Relaxed crystal structures

CuCr2Se4 (P-3m1), relaxed in r2SCAN:
{"group": "P-3m1", "cell": {"a": 7.334, "c": 5.991}, "sites": [["Cr", "3e", 0.5, 0, 0], ["Cr", "1b", 0, 0, 0.5], ["Cu", "2d", "1/3", "2/3", 0.4024], ["Se", "2d", "1/3", "2/3", 0.7878], ["Se", "6i", 0.1644, 0.8356, 0.2403]]}
